Relaxed crystal structures

ZnTeO3 (Pnma), relaxed in r2SCAN:
{"group": "Pnma", "cell": {"a": 5.998, "b": 7.581, "c": 5.386}, "sites": [["Te", "4c", -0.0055, 0.25, 0.4898], ["Zn", "4a", 0, 0, 0], ["O", "4c", 0.0548, 0.25, 0.8371], ["O", "8d", 0.1883, 0.0656, 0.3719]]}

HfSnO3 (R-3c), no spin, relaxed in r2SCAN:
{"group": "R-3c", "cell": {"a": 5.788, "c": 14.111}, "sites": [["Sn", "6a", 0, 0, 0.25], ["Hf", "6b", 0, 0, 0], ["O", "18e", 0.4252, 0, 0.25]]}

InTaO3 (R3m), relaxed in r2SCAN:
{"group": "R3m", "cell": {"a": 7.47, "c": 18.409}, "sites": [["In", "3a", 0, 0, 0], ["In", "9b", 0.1536, 0.8464, 0.806], ["Ta", "3a", 0, 0, 0.4552], ["Ta", "9b", 0.1673, 0.8327, 0.2899], ["O", "9b", 0.1229, 0.8771, 0.3904], ["O", "9b", 0.1254, 0.8746, 0.6403], ["O", "9b", 0.2063, 0.7937, 0.1826], ["O", "9b", 0.2064, 0.7936, 0.9323]]}
